Relaxed structures from a DFT study of these cases:
- an O vacancy with added F near the interface of amorphous Al2O3 on β-Ga2O3(-201)
- an O vacancy near the interface of amorphous Al2O3 on β-Ga2O3(-201)

They can include metastable forms and reference structures, such as a clean host or a free molecule. Learned potentials proposed many of the starting structures, and made any amorphous part.

A periodic cell (Al48FGa60O161, charge +1), relaxed in r2SCAN:
270
Lattice="10.5862 0 0 0.3246 10.5813 0 0 0 25.3893" pbc="T T T"
Al 0.468 9.926 0.032
Ga 5.978 8.671 0.129
Ga 3.686 6.649 0.218
Ga 7.836 0.134 0.423
Ga 9.886 2.247 0.35
Ga 1.696 4.227 0.444
O 3.384 4.848 0.828
O 5.454 6.934 0.794
O 7.61 9.068 1.046
O 0.99 2.665 1.094
O 0.403 5.507 1.08
O 4.771 9.942 1.108
O 9.598 0.46 1.185
O 3.888 1.902 1.24
O 6.213 4.009 1.161
O 8.394 6.125 1.168
O 6.659 1.422 1.269
O 2.618 7.682 1.29
O 10.494 8.483 1.317
O 1.856 10.42 1.319
O 8.823 3.375 1.418
Ga 6.466 5.874 2.021
Ga 4.349 3.751 2.084
Ga 2.086 1.592 2.231
Ga 1.046 7.176 2.244
Ga 8.698 8.015 2.189
Ga 3.222 9.267 2.165
Ga 5.079 0.781 2.416
Ga 7.279 2.887 2.48
Ga 9.391 4.936 2.479
Ga 10.85 10.103 2.632
O 4.949 5.297 3.134
O 2.775 3.198 3.171
O 7.131 7.349 3.165
O 3.326 0.376 3.3
O 5.514 2.515 3.334
O 9.902 6.706 3.265
O 7.674 4.627 3.361
O 2.077 6.025 3.435
O 4.293 8.184 3.427
O 1.498 8.823 3.412
O 0.638 1.065 3.496
O 9.269 9.435 3.468
O 6.46 10.25 3.522
O 8.329 1.76 3.611
O 10.526 3.923 3.583
Ga 3.792 6.488 3.946
Ga 5.996 8.527 4.014
Ga 10.017 2.255 4.148
Ga 1.668 4.348 4.064
Ga 7.803 0.092 4.157
Ga 3.202 0.521 5.15
Ga 9.762 6.879 5.13
Ga 5.386 2.645 5.185
Ga 7.566 4.766 5.203
Ga 1.392 8.952 5.246
O 4.898 0.962 5.733
O 9.266 5.209 5.744
O 7.076 3.084 5.768
O 0.852 7.282 5.757
O 3.072 9.438 5.768
O 4.234 3.838 5.94
O 1.499 4.486 5.934
O 6.419 5.966 5.94
O 3.674 6.607 5.862
O 5.873 8.713 5.904
O 7.695 0.257 6.005
O 2.066 1.712 5.962
O 9.874 2.384 6.002
O 8.62 8.052 5.96
O 10.804 10.161 5.994
Ga 4.859 5.388 6.923
Ga 1.912 6.229 6.946
Ga 4.113 8.351 6.935
Ga 0.513 1.132 6.98
Ga 8.115 2.022 7.011
Ga 2.681 3.253 6.956
Ga 10.296 4.137 6.981
Ga 7.063 7.487 6.954
Ga 9.244 9.585 6.985
Ga 6.266 10.48 6.971
O 9.323 0.772 8.015
O 6.556 1.442 8.024
O 0.922 2.896 7.99
O 8.743 3.558 8.034
O 3.117 5.022 7.978
O 0.366 5.647 8.013
O 5.292 7.128 7.971
O 2.547 7.77 7.965
O 7.473 9.231 8.001
O 4.737 9.886 7.999
O 1.547 0.069 8.23
O 3.711 2.196 8.202
O 5.897 4.342 8.203
O 8.09 6.428 8.226
O 10.274 8.529 8.24
Ga 3.25 0.505 8.748
Ga 5.394 2.666 8.731
Ga 7.585 4.76 8.79
Ga 9.793 6.841 8.775
Ga 1.399 8.954 8.756
Ga 0.791 3.046 9.839
Ga 2.984 5.162 9.836
Ga 5.184 7.262 9.828
Ga 9.219 0.893 9.862
Ga 7.376 9.354 9.853
O 0.32 1.361 10.421
O 2.486 3.484 10.401
O 4.671 5.604 10.432
O 6.872 7.684 10.433
O 9.05 9.808 10.457
O 3.157 0.646 10.621
O 5.273 2.807 10.607
O 10.217 4.226 10.639
O 4.035 8.45 10.628
O 1.28 9.091 10.625
O 8.059 2.057 10.704
O 7.472 4.871 10.669
O 1.835 6.346 10.654
O 9.677 6.979 10.652
O 6.253 10.567 10.679
Ga 1.395 0.275 11.598
Ga 6.419 1.61 11.569
Ga 3.523 2.429 11.639
Ga 10.124 8.708 11.635
Ga 4.668 9.984 11.635
Ga 8.679 3.649 11.668
Ga 5.694 4.553 11.691
Ga 0.274 5.759 11.672
Ga 7.905 6.607 11.681
Ga 2.476 7.872 11.651
O 2.005 1.807 12.638
O 10.739 10.261 12.614
O 4.784 1.18 12.699
O 6.929 3.257 12.724
O 4.139 3.957 12.656
O 6.338 6.064 12.706
O 8.564 8.154 12.655
O 2.899 9.617 12.662
O 1.314 4.689 12.847
O 9.121 5.403 12.762
O 0.696 7.535 12.78
F 7.605 0.367 12.897
O 9.738 2.574 12.851
O 3.465 6.847 12.947
O 5.71 8.901 12.852
Ga 9.406 0.897 13.427
Ga 0.858 3.019 13.395
Ga 2.981 5.151 13.459
Ga 5.155 7.253 13.47
Ga 7.382 9.172 13.508
Al 2.788 9.74 14.435
Al 4.675 1.207 14.513
Al 6.897 3.371 14.534
Al 9.143 5.502 14.589
Al 0.566 7.646 14.603
O 4.451 10.151 14.928
O 6.323 1.73 14.955
O 1.283 0.264 15.122
O 8.555 3.879 15.057
O 0.192 5.976 15.108
O 9.072 0.96 15.194
O 0.742 2.924 15.22
O 5.678 4.521 15.202
O 2.164 8.247 15.163
O 3.535 2.308 15.346
O 2.89 5.05 15.264
O 8.012 6.693 15.298
O 5.345 7.373 15.313
O 7.271 9.499 15.277
O 9.98 8.758 15.406
Al 6.443 6.063 15.921
Al 1.859 1.718 16.01
Al 7.291 0.691 16.147
Al 4.068 3.895 16.103
Al 9.646 2.764 16.231
Al 5.547 9.052 16.185
Al 10.486 10.349 16.216
Al 1.366 5.161 16.451
Al 8.469 8.286 16.466
O 5.634 0.142 17.046
O 7.962 2.282 17.03
Al 2.337 8.318 16.977
O 0.1 1.385 17.124
O 10.481 4.184 17.192
O 1.502 6.786 17.341
O 6.75 8.088 17.348
O 3.949 9.056 17.257
O 8.719 10.211 17.253
O 2.654 4.168 17.425
O 6.946 5.246 17.391
O 2.602 1.043 17.544
O 1.043 9.478 17.453
O 5.1 3.51 17.661
O 9.315 7.179 17.713
Al 4.09 0.15 17.925
Al 6.977 3.398 18.094
Al 1.075 0.448 18.302
Al 8.22 5.925 18.38
Al 3.813 4.104 18.727
Al 0.338 7.399 18.712
Al 7.795 0.51 18.86
Al 10.225 4.088 18.931
O 8.47 4.232 18.986
Al 6.624 8.25 19.131
O 6.632 1.894 19.158
O 10.707 5.729 19.565
O 2.103 7.89 19.617
O 4.374 0.43 19.669
O 4.177 5.55 19.66
O 7.484 6.786 19.731
O 4.919 8.327 19.713
O 7.547 9.609 19.725
O 9.157 0.672 19.9
O 0.479 2.85 19.854
O 10.303 8.57 19.928
O 1.178 0.157 19.964
O 3.493 2.921 19.998
Al 3.607 7.161 20.122
Al 5.222 2.052 20.283
Al 1.949 3.05 20.828
Al 4.416 9.7 20.804
Al 10.539 1.257 20.921
Al 1.236 9.088 20.86
Al 9.065 9.581 20.89
O 5.822 3.704 20.963
Al 5.035 5.282 21.342
Al 0.332 5.802 21.318
Al 7.991 6.477 21.409
O 1.671 4.641 21.674
O 9.246 5.219 21.843
O 4.09 6.843 21.805
O 2.918 9.407 21.772
O 8.651 8.014 21.937
O 10.608 10.22 21.931
O 5.406 1.457 21.977
O 1.578 1.806 21.962
O 0.912 7.309 22.004
O 6.41 6.222 22.083
O 5.55 9.299 22.088
O 9.504 2.193 22.243
O 8.151 10.535 22.324
Al 6.166 0.051 22.754
Al 5.615 3.118 22.766
O 4.294 4.386 22.763
Al 5.487 7.625 22.835
Al 8.898 3.718 22.905
Al 9.265 0.632 23.226
Al 2.656 4.742 23.177
O 7.199 3.688 23.493
Al 3.107 9.393 23.565
Al 1.744 1.703 23.687
Al 0.985 7.355 23.74
Al 8.63 8.272 23.689
O 6.921 7.946 24.001
O 3.061 0.514 24.107
O 2.068 3.39 24.159
O 2.197 6.114 24.221
O 9.872 7.023 24.246
O 4.27 8.139 24.195
O 1.53 8.936 24.269
O 0.243 1.012 24.367
O 5.278 2.403 24.411
O 9.761 4.128 24.418
O 9.416 9.713 24.412
O 6.206 10.482 24.509
O 8.265 1.659 24.683
Al 4.495 0.958 25.148
Al 6.825 2.868 25.149
Al 9.588 5.641 25.304

A periodic cell (Al48FGa60O161, charge +1), relaxed in HSE06:
270
Lattice="10.5862 0 0 0.3246 10.5813 0 0 0 25.3893" pbc="T T T"
Al 0.466 9.938 0.027
Ga 5.974 8.687 0.116
Ga 3.677 6.663 0.215
Ga 7.838 0.148 0.423
Ga 9.879 2.258 0.351
Ga 1.688 4.24 0.435
O 3.374 4.86 0.817
O 5.447 6.949 0.775
O 7.608 9.082 1.03
O 0.988 2.675 1.08
O 0.399 5.519 1.072
O 4.766 9.956 1.105
O 9.597 0.471 1.177
O 3.886 1.911 1.237
O 6.21 4.017 1.156
O 8.393 6.136 1.168
O 6.655 1.435 1.262
O 2.616 7.692 1.294
O 10.489 8.496 1.32
O 1.849 10.43 1.32
O 8.822 3.385 1.421
Ga 6.456 5.892 2.008
Ga 4.341 3.765 2.073
Ga 2.077 1.606 2.227
Ga 1.04 7.192 2.244
Ga 8.691 8.031 2.184
Ga 3.219 9.281 2.157
Ga 5.072 0.796 2.409
Ga 7.272 2.903 2.473
Ga 9.381 4.95 2.476
Ga 10.845 10.113 2.626
O 4.938 5.317 3.113
O 7.118 7.369 3.147
O 2.764 3.217 3.155
O 3.319 0.392 3.297
O 5.508 2.528 3.33
O 9.895 6.719 3.265
O 7.669 4.639 3.36
O 2.072 6.038 3.434
O 4.288 8.197 3.424
O 1.486 8.837 3.413
O 0.623 1.083 3.483
O 9.256 9.458 3.454
O 6.454 10.265 3.517
O 8.32 1.775 3.61
O 10.519 3.936 3.579
Ga 3.786 6.502 3.94
Ga 5.989 8.543 4.006
Ga 10.007 2.27 4.144
Ga 1.66 4.362 4.057
Ga 7.794 0.109 4.154
Ga 3.203 0.524 5.148
Ga 9.764 6.882 5.131
Ga 5.388 2.648 5.182
Ga 7.567 4.769 5.202
Ga 1.391 8.957 5.247
O 4.898 0.967 5.726
O 9.266 5.213 5.739
O 7.075 3.09 5.763
O 0.853 7.287 5.752
O 3.072 9.442 5.761
O 1.503 4.488 5.929
O 3.678 6.609 5.858
O 5.876 8.715 5.9
O 7.695 0.26 6.003
O 2.071 1.71 5.97
O 9.875 2.388 6
O 4.24 3.836 5.951
O 6.426 5.965 5.952
O 8.626 8.052 5.969
O 10.808 10.161 6.005
Ga 4.858 5.394 6.923
Ga 1.911 6.234 6.945
Ga 4.112 8.357 6.932
Ga 0.512 1.138 6.981
Ga 8.113 2.029 7.011
Ga 2.68 3.258 6.954
Ga 10.294 4.143 6.981
Ga 7.062 7.493 6.953
Ga 9.242 9.591 6.987
Ga 6.265 10.486 6.969
O 9.317 0.782 8.018
O 6.548 1.454 8.013
O 0.918 2.905 7.991
O 8.736 3.571 8.024
O 3.113 5.032 7.98
O 0.359 5.659 8.002
O 5.288 7.139 7.973
O 2.541 7.782 7.953
O 7.468 9.24 8.003
O 4.729 9.898 7.987
O 1.546 0.074 8.235
O 3.709 2.201 8.206
O 5.895 4.348 8.208
O 8.089 6.434 8.231
O 10.274 8.534 8.244
Ga 3.247 0.512 8.749
Ga 5.39 2.674 8.729
Ga 7.582 4.768 8.791
Ga 9.79 6.848 8.776
Ga 1.396 8.961 8.757
Ga 0.795 3.044 9.841
Ga 2.988 5.162 9.84
Ga 5.188 7.263 9.83
Ga 9.222 0.893 9.866
Ga 7.38 9.354 9.857
O 0.322 1.36 10.418
O 2.488 3.485 10.399
O 4.674 5.606 10.43
O 6.875 7.686 10.432
O 9.055 9.806 10.453
O 3.162 0.643 10.623
O 5.276 2.806 10.607
O 4.045 8.445 10.643
O 1.287 9.088 10.627
O 8.063 2.051 10.718
O 10.224 4.219 10.652
O 7.477 4.87 10.671
O 1.844 6.341 10.67
O 9.684 6.977 10.654
O 6.261 10.563 10.694
Ga 1.398 0.276 11.6
Ga 6.417 1.615 11.571
Ga 3.524 2.431 11.643
Ga 10.127 8.708 11.639
Ga 4.671 9.984 11.642
Ga 8.681 3.648 11.673
Ga 5.696 4.557 11.694
Ga 0.277 5.758 11.677
Ga 7.908 6.608 11.684
Ga 2.481 7.872 11.658
O 2.002 1.814 12.63
O 4.136 3.965 12.648
O 10.738 10.268 12.606
O 4.784 1.187 12.704
O 6.927 3.261 12.729
O 6.336 6.07 12.7
O 8.56 8.159 12.65
O 2.901 9.62 12.666
O 9.123 5.406 12.766
O 0.695 7.541 12.788
F 7.613 0.361 12.91
O 9.74 2.573 12.857
O 1.314 4.69 12.855
O 5.713 8.904 12.863
O 3.468 6.848 12.958
Ga 9.412 0.898 13.434
Ga 0.857 3.021 13.397
Ga 2.98 5.153 13.462
Ga 5.158 7.257 13.474
Ga 7.385 9.173 13.514
Al 2.791 9.742 14.439
Al 4.677 1.209 14.52
Al 6.901 3.372 14.54
Al 9.149 5.504 14.592
Al 0.565 7.652 14.611
O 4.451 10.155 14.93
O 6.324 1.732 14.96
O 1.285 0.262 15.123
O 8.559 3.883 15.058
O 0.195 5.982 15.114
O 9.075 0.958 15.198
O 0.74 2.91 15.218
O 5.683 4.522 15.209
O 2.161 8.253 15.168
O 2.889 5.042 15.265
O 8.019 6.692 15.303
O 5.359 7.375 15.314
O 7.277 9.498 15.283
O 3.538 2.308 15.357
O 9.979 8.762 15.416
Al 6.451 6.063 15.921
Al 1.857 1.711 16.008
Al 4.067 3.897 16.114
Al 7.294 0.695 16.151
Al 9.652 2.765 16.232
Al 5.554 9.053 16.19
Al 10.482 10.353 16.224
Al 1.376 5.171 16.459
Al 8.467 8.291 16.472
O 5.632 0.142 17.045
O 7.965 2.291 17.025
Al 2.333 8.328 16.98
O 0.101 1.385 17.124
O 10.498 4.183 17.19
O 1.5 6.798 17.344
O 3.949 9.059 17.255
O 8.717 10.222 17.259
O 2.671 4.193 17.433
O 6.944 5.255 17.393
O 6.755 8.095 17.353
O 2.6 1.04 17.542
O 1.041 9.485 17.456
O 5.103 3.524 17.669
O 9.312 7.189 17.72
Al 4.089 0.149 17.92
Al 6.98 3.406 18.088
Al 1.075 0.452 18.301
Al 8.215 5.938 18.38
Al 3.823 4.121 18.737
Al 0.337 7.406 18.716
Al 7.792 0.517 18.864
Al 10.225 4.1 18.927
O 8.472 4.245 18.972
Al 6.627 8.259 19.134
O 6.633 1.905 19.154
O 10.701 5.739 19.566
O 2.106 7.901 19.617
O 4.372 0.441 19.662
O 4.176 5.565 19.67
O 7.482 6.794 19.733
O 4.92 8.34 19.711
O 7.549 9.616 19.726
O 9.148 0.677 19.908
O 0.47 2.863 19.855
O 10.308 8.581 19.928
O 1.169 0.172 19.962
O 3.487 2.934 19.998
Al 3.608 7.176 20.128
Al 5.221 2.064 20.279
Al 1.941 3.061 20.824
Al 4.416 9.712 20.798
Al 10.532 1.267 20.922
Al 1.236 9.101 20.851
Al 9.069 9.59 20.889
O 5.811 3.714 20.964
Al 5.03 5.294 21.347
Al 0.323 5.809 21.318
Al 7.988 6.486 21.411
O 1.665 4.651 21.67
O 9.239 5.225 21.842
O 4.094 6.858 21.806
O 2.918 9.418 21.764
O 8.654 8.019 21.93
O 10.606 10.229 21.928
O 5.414 1.467 21.969
O 1.567 1.82 21.959
O 0.909 7.311 22.003
O 6.407 6.234 22.082
O 5.544 9.315 22.083
O 9.496 2.2 22.246
O 8.15 10.53 22.334
Al 6.164 0.06 22.752
Al 5.608 3.126 22.76
O 4.287 4.397 22.76
Al 5.485 7.643 22.828
Al 8.889 3.724 22.909
Al 9.265 0.64 23.225
Al 2.649 4.755 23.169
O 7.19 3.688 23.49
Al 3.105 9.405 23.556
Al 1.734 1.717 23.682
Al 0.98 7.367 23.735
Al 8.628 8.295 23.676
O 6.919 7.969 23.987
O 3.052 0.527 24.1
O 2.055 3.406 24.148
O 2.196 6.128 24.214
O 9.867 7.04 24.243
O 4.268 8.156 24.186
O 1.53 8.946 24.265
O 0.238 1.024 24.364
O 5.27 2.409 24.404
O 9.744 4.145 24.418
O 9.419 9.725 24.41
O 6.192 10.494 24.503
O 8.262 1.669 24.684
Al 4.487 0.967 25.143
Al 6.816 2.87 25.144
Al 9.584 5.658 25.3

A periodic cell (Al48FGa60O162, charge -1), relaxed in r2SCAN:
271
Lattice="10.5862 0 0 0.3246 10.5813 0 0 0 25.3893" pbc="T T T"
Al 0.457 9.927 0.01
Ga 5.968 8.672 0.116
Ga 3.68 6.646 0.212
Ga 9.871 2.247 0.332
Ga 7.822 0.14 0.402
Ga 1.689 4.224 0.437
O 3.379 4.844 0.807
O 5.45 6.93 0.772
O 7.611 9.066 1.01
O 0.98 2.655 1.062
O 6.196 4.016 1.149
O 0.403 5.507 1.051
O 8.39 6.128 1.142
O 4.766 9.944 1.085
O 9.588 0.46 1.158
O 6.649 1.432 1.243
O 3.877 1.901 1.222
O 2.61 7.686 1.267
O 10.495 8.486 1.279
O 1.847 10.417 1.286
O 8.794 3.385 1.373
Ga 6.455 5.871 2.019
Ga 4.341 3.752 2.081
Ga 2.078 1.587 2.205
Ga 1.041 7.178 2.232
Ga 8.695 8.012 2.159
Ga 3.214 9.266 2.155
Ga 5.067 0.786 2.416
Ga 7.264 2.893 2.479
Ga 9.374 4.939 2.471
Ga 10.848 10.097 2.605
O 2.757 3.199 3.137
O 4.932 5.305 3.116
O 7.125 7.354 3.133
O 9.902 6.718 3.221
O 3.305 0.367 3.265
O 5.497 2.519 3.314
O 7.66 4.637 3.337
O 2.077 6.016 3.405
O 4.295 8.174 3.395
O 1.491 8.823 3.392
O 9.27 9.426 3.432
O 0.639 1.056 3.465
O 8.341 1.742 3.548
O 10.533 3.9 3.519
O 6.473 10.234 3.467
Ga 3.781 6.49 3.955
Ga 5.993 8.524 4.005
Ga 7.808 0.086 4.133
Ga 10.016 2.242 4.129
Ga 1.659 4.345 4.056
Ga 3.163 0.521 5.126
Ga 9.75 6.912 5.097
Ga 5.367 2.637 5.194
Ga 7.567 4.775 5.208
Ga 1.372 8.961 5.242
O 4.877 0.928 5.616
O 9.294 5.221 5.618
O 7.079 3.073 5.678
O 0.853 7.278 5.707
O 3.065 9.425 5.718
O 4.2 3.844 5.899
O 1.492 4.487 5.913
O 6.404 5.982 5.904
O 3.659 6.609 5.854
O 8.599 8.051 5.941
O 5.86 8.707 5.879
O 7.714 0.233 5.958
O 2.065 1.721 5.957
O 9.893 2.357 5.958
O 10.791 10.166 5.994
Ga 10.321 4.171 6.906
Ga 4.845 5.386 6.917
Ga 4.084 8.361 6.943
Ga 6.226 10.452 6.897
Ga 0.498 1.151 6.985
Ga 8.083 2.051 7.01
Ga 2.696 3.249 6.988
Ga 1.889 6.246 6.955
Ga 7.053 7.47 6.973
Ga 9.215 9.592 6.983
O 6.435 1.419 7.796
O 8.756 3.688 7.79
O 2.512 7.793 7.942
O 9.279 0.816 8.037
O 0.925 2.909 7.978
O 3.08 5.033 7.973
O 0.342 5.681 7.974
O 5.265 7.146 7.963
O 7.449 9.22 7.974
O 4.694 9.897 7.952
O 1.544 0.072 8.202
O 3.747 2.213 8.226
O 5.829 4.381 8.165
O 8.058 6.4 8.234
O 10.261 8.52 8.204
Ga 3.246 0.529 8.757
Ga 5.477 2.658 8.807
Ga 7.56 4.686 8.817
Ga 9.753 6.841 8.784
Ga 1.368 8.973 8.765
F 7.303 2.87 9.44
Ga 0.792 3.047 9.838
Ga 2.987 5.145 9.847
Ga 5.173 7.242 9.834
Ga 7.34 9.357 9.836
Ga 9.232 0.869 9.906
O 0.36 1.346 10.378
O 2.481 3.477 10.413
O 4.672 5.582 10.444
O 6.848 7.692 10.43
O 9.044 9.75 10.386
O 5.881 0.001 10.612
O 3.126 0.624 10.625
O 10.199 4.214 10.631
O 4.007 8.435 10.609
O 1.254 9.089 10.627
O 5.24 2.742 10.717
O 7.497 4.938 10.733
O 1.829 6.334 10.652
O 9.678 6.978 10.657
O 8.316 1.821 11.18
Ga 1.356 0.283 11.635
Ga 2.452 7.873 11.643
Ga 4.646 9.98 11.618
Ga 6.469 1.502 11.72
Ga 3.537 2.415 11.665
Ga 8.69 3.666 11.74
Ga 5.702 4.52 11.723
Ga 0.259 5.755 11.673
Ga 7.88 6.617 11.706
Ga 10.079 8.728 11.668
O 10.662 10.327 12.595
O 4.716 1.148 12.741
O 1.998 1.81 12.65
O 4.126 3.962 12.698
O 6.313 6.064 12.736
O 8.524 8.15 12.667
O 2.862 9.609 12.666
O 6.915 3.305 12.777
O 9.13 5.42 12.798
O 0.683 7.545 12.779
O 5.66 8.898 12.841
O 1.309 4.696 12.856
O 7.402 0.412 13.005
O 9.746 2.695 13.012
O 3.443 6.861 12.953
Ga 9.137 0.979 13.23
Ga 0.881 3.018 13.442
Ga 7.351 9.285 13.449
Ga 2.971 5.165 13.463
Ga 5.141 7.262 13.473
Al 2.791 9.728 14.433
Al 4.668 1.198 14.536
Al 6.864 3.392 14.566
Al 9.13 5.487 14.614
Al 0.559 7.63 14.589
O 4.443 10.142 14.961
O 1.299 0.251 15.141
O 6.275 1.779 15.054
O 8.511 3.885 15.135
O 0.183 5.966 15.122
O 9.079 0.994 15.151
O 5.646 4.542 15.232
O 2.16 8.23 15.153
O 0.791 2.958 15.276
O 2.878 5.052 15.275
O 8.005 6.676 15.327
O 5.314 7.369 15.324
O 7.252 9.45 15.288
O 3.528 2.3 15.372
O 9.983 8.745 15.381
Al 6.423 6.08 15.941
Al 1.867 1.71 16.027
Al 7.33 0.658 16.083
Al 4.058 3.895 16.101
Al 10.499 10.359 16.12
Al 9.636 2.713 16.208
Al 5.555 9.04 16.178
Al 1.346 5.125 16.436
Al 8.458 8.293 16.425
Al 2.334 8.291 16.954
O 5.644 0.103 17.082
O 0.104 1.359 17.115
O 7.983 2.213 17.112
O 10.455 4.17 17.197
O 8.729 10.181 17.215
O 1.503 6.763 17.344
O 6.736 8.044 17.346
O 3.939 9.03 17.271
O 2.639 4.155 17.437
O 6.922 5.233 17.404
O 1.029 9.435 17.438
O 2.598 1.016 17.558
O 5.088 3.502 17.674
O 9.306 7.183 17.702
Al 4.087 0.124 17.923
Al 6.967 3.391 18.099
Al 1.06 0.398 18.273
Al 8.203 5.935 18.363
Al 3.804 4.104 18.724
Al 0.322 7.413 18.675
Al 7.793 0.553 18.778
Al 10.203 4.096 18.923
O 8.451 4.248 19.004
Al 6.624 8.267 19.11
O 6.612 1.909 19.181
O 10.698 5.738 19.555
O 2.098 7.895 19.626
O 4.356 0.435 19.673
O 4.17 5.552 19.66
O 7.478 6.802 19.722
O 4.921 8.332 19.715
O 7.543 9.636 19.684
O 1.16 0.159 19.947
O 9.14 0.684 19.866
O 0.456 2.866 19.861
O 10.293 8.575 19.914
O 3.482 2.932 20.008
Al 3.605 7.167 20.108
Al 5.204 2.056 20.281
Al 1.931 3.058 20.819
Al 1.222 9.092 20.844
Al 9.046 9.606 20.843
Al 4.404 9.703 20.796
Al 10.521 1.266 20.886
O 5.809 3.711 20.975
Al 5.026 5.29 21.338
Al 0.323 5.814 21.299
Al 7.984 6.489 21.391
O 1.661 4.651 21.669
O 9.237 5.232 21.834
O 4.084 6.853 21.796
O 2.907 9.417 21.767
O 8.636 8.029 21.917
O 10.591 10.234 21.906
O 5.385 1.468 21.979
O 1.57 1.81 21.95
O 0.898 7.317 21.996
O 6.405 6.23 22.073
O 5.54 9.308 22.081
O 9.49 2.203 22.222
O 8.137 10.551 22.297
Al 6.157 0.062 22.738
Al 5.607 3.129 22.765
O 4.289 4.405 22.77
Al 5.48 7.633 22.821
Al 8.888 3.727 22.887
Al 9.255 0.637 23.2
Al 2.646 4.749 23.168
O 7.194 3.699 23.49
Al 3.102 9.399 23.555
Al 1.738 1.706 23.673
Al 0.975 7.359 23.729
Al 8.623 8.277 23.668
O 6.914 7.95 23.985
O 3.058 0.52 24.095
O 2.062 3.393 24.144
O 2.192 6.125 24.206
O 9.862 7.025 24.229
O 4.266 8.148 24.181
O 1.522 8.942 24.248
O 0.234 1.014 24.342
O 5.275 2.409 24.406
O 9.762 4.133 24.391
O 9.409 9.716 24.383
O 6.206 10.489 24.492
O 8.259 1.659 24.657
Al 4.495 0.959 25.141
Al 6.824 2.875 25.152
Al 9.584 5.639 25.287
